Relaxed crystal structures

La2C (R-3m), relaxed in optB86b-vdW:
{"group": "R-3m", "cell": {"a": 3.695, "c": 20.463}, "sites": [["La", "6c", 0, 0, 0.2625], ["C", "3a", 0, 0, 0]]}

La2N (R-3m), relaxed in r2SCAN+rVV10:
{"group": "R-3m", "cell": {"a": 3.719, "c": 19.672}, "sites": [["La", "6c", 0, 0, 0.2619], ["N", "3a", 0, 0, 0]]}
